Relaxed crystal structures

Ta4C3Se2 (P-3m1), relaxed in r2SCAN+D4:
{"group": "P-3m1", "cell": {"a": 3.212, "c": 14.585}, "sites": [["C", "1a", 0, 0, 0], ["Ta", "2d", "1/3", "2/3", 0.0918], ["C", "2d", "1/3", "2/3", 0.8272], ["Ta", "2c", 0, 0, 0.2582], ["Se", "2d", "1/3", "2/3", 0.618]]}

Ta4C3S2 (P-3m1), relaxed in r2SCAN+D4:
{"group": "P-3m1", "cell": {"a": 3.189, "c": 13.994}, "sites": [["C", "1a", 0, 0, 0], ["Ta", "2d", "1/3", "2/3", 0.0956], ["C", "2d", "1/3", "2/3", 0.8198], ["Ta", "2c", 0, 0, 0.2716], ["S", "2d", "1/3", "2/3", 0.6117]]}

Hf4C3F2 (P-3m1), relaxed in r2SCAN+D4:
{"group": "P-3m1", "cell": {"a": 3.29, "c": 12.549}, "sites": [["C", "1a", 0, 0, 0], ["Hf", "2d", "1/3", "2/3", 0.1008], ["C", "2d", "1/3", "2/3", 0.7811], ["Hf", "2c", 0, 0, 0.3045], ["F", "2d", "1/3", "2/3", 0.4094]]}

Sc2HfH6 (P-3m1), relaxed in r2SCAN+D4:
{"group": "P-3m1", "cell": {"a": 3.326, "c": 8.201}, "sites": [["Hf", "1a", 0, 0, 0], ["Sc", "2d", "1/3", "2/3", 0.3374], ["H", "2c", 0, 0, 0.2447], ["H", "2d", "1/3", "2/3", 0.081], ["H", "2d", "1/3", "2/3", 0.5838]]}

Li4Zn2P2S (P-3m1), relaxed in r2SCAN+D4:
{"group": "P-3m1", "cell": {"a": 4.017, "c": 10.058}, "sites": [["S", "1a", 0, 0, 0], ["P", "2d", "1/3", "2/3", 0.3385], ["Li", "2c", 0, 0, 0.2426], ["Li", "2d", "1/3", "2/3", 0.0806], ["Zn", "2d", "1/3", "2/3", 0.5896]]}

Li4Cd2P2Se (P-3m1), relaxed in r2SCAN+D4:
{"group": "P-3m1", "cell": {"a": 4.284, "c": 10.5}, "sites": [["Se", "1a", 0, 0, 0], ["P", "2d", "1/3", "2/3", 0.3259], ["Li", "2c", 0, 0, 0.2425], ["Li", "2d", "1/3", "2/3", 0.081], ["Cd", "2d", "1/3", "2/3", 0.5934]]}

Li4Cu2Te2Se (P-3m1), relaxed in r2SCAN+D4:
{"group": "P-3m1", "cell": {"a": 4.34, "c": 10.708}, "sites": [["Se", "1a", 0, 0, 0], ["Te", "2d", "1/3", "2/3", 0.3356], ["Li", "2c", 0, 0, 0.242], ["Li", "2d", "1/3", "2/3", 0.0738], ["Cu", "2d", "1/3", "2/3", 0.583]]}

Li4Ag2Te3 (P-3m1), relaxed in r2SCAN+D4:
{"group": "P-3m1", "cell": {"a": 4.601, "c": 11.379}, "sites": [["Te", "1a", 0, 0, 0], ["Te", "2d", "1/3", "2/3", 0.3222], ["Li", "2c", 0, 0, 0.2511], ["Li", "2d", "1/3", "2/3", 0.0773], ["Ag", "2d", "1/3", "2/3", 0.573]]}

Li2Ag4Te3 (P-3m1), relaxed in r2SCAN+rVV10:
{"group": "P-3m1", "cell": {"a": 4.674, "c": 11.358}, "sites": [["Te", "1a", 0, 0, 0], ["Te", "2d", "1/3", "2/3", 0.3278], ["Li", "2c", 0, 0, 0.249], ["Ag", "2d", "1/3", "2/3", 0.0776], ["Ag", "2d", "1/3", "2/3", 0.5826]]}

Li4Hg2P2Se (P-3m1), relaxed in r2SCAN+rVV10:
{"group": "P-3m1", "cell": {"a": 4.304, "c": 10.538}, "sites": [["Se", "1a", 0, 0, 0], ["P", "2d", "1/3", "2/3", 0.3234], ["Li", "2c", 0, 0, 0.2418], ["Li", "2d", "1/3", "2/3", 0.0794], ["Hg", "2d", "1/3", "2/3", 0.6124]]}

Hf2Ta2C3Se2 (P-3m1), relaxed in r2SCAN+rVV10:
{"group": "P-3m1", "cell": {"a": 3.279, "c": 14.63}, "sites": [["C", "1a", 0, 0, 0], ["Hf", "2d", "1/3", "2/3", 0.0891], ["C", "2d", "1/3", "2/3", 0.8162], ["Ta", "2c", 0, 0, 0.2632], ["Se", "2d", "1/3", "2/3", 0.6142]]}

Nb4C3S2 (P-3m1), relaxed in r2SCAN+rVV10:
{"group": "P-3m1", "cell": {"a": 3.201, "c": 13.88}, "sites": [["C", "1a", 0, 0, 0], ["Nb", "2d", "1/3", "2/3", 0.096], ["C", "2d", "1/3", "2/3", 0.8166], ["Nb", "2c", 0, 0, 0.2748], ["S", "2d", "1/3", "2/3", 0.6071]]}

Ta2Nb2C3S2 (P-3m1), relaxed in r2SCAN+rVV10:
{"group": "P-3m1", "cell": {"a": 3.193, "c": 13.886}, "sites": [["C", "1a", 0, 0, 0], ["Ta", "2d", "1/3", "2/3", 0.0963], ["C", "2d", "1/3", "2/3", 0.8191], ["Nb", "2c", 0, 0, 0.2742], ["S", "2d", "1/3", "2/3", 0.6078]]}

Ta2Nb2C3S2 (P-3m1), relaxed in r2SCAN+D4:
{"group": "P-3m1", "cell": {"a": 3.194, "c": 13.951}, "sites": [["C", "1a", 0, 0, 0], ["Ta", "2d", "1/3", "2/3", 0.0959], ["C", "2d", "1/3", "2/3", 0.8198], ["Nb", "2c", 0, 0, 0.2729], ["S", "2d", "1/3", "2/3", 0.6098]]}

Ta2Nb2C3S2 (R3m), relaxed in r2SCAN+D4:
{"group": "R3m", "cell": {"a": 3.191, "c": 42.013}, "sites": [["S", "3a", 0, 0, 0], ["Nb", "3a", 0, 0, 0.7057], ["C", "3a", 0, 0, 0.0701], ["Ta", "3a", 0, 0, 0.4319], ["C", "3a", 0, 0, 0.7964], ["Ta", "3a", 0, 0, 0.1623], ["C", "3a", 0, 0, 0.8592], ["Nb", "3a", 0, 0, 0.5537], ["S", "3a", 0, 0, 0.2596]]}

Ta2Nb2C3S2 (R-3m), relaxed in r2SCAN+D4:
{"group": "R-3m", "cell": {"a": 3.192, "c": 41.796}, "sites": [["C", "3a", 0, 0, 0], ["Ta", "6c", 0, 0, 0.3654], ["C", "6c", 0, 0, 0.2732], ["Nb", "6c", 0, 0, 0.0911], ["S", "6c", 0, 0, 0.203]]}
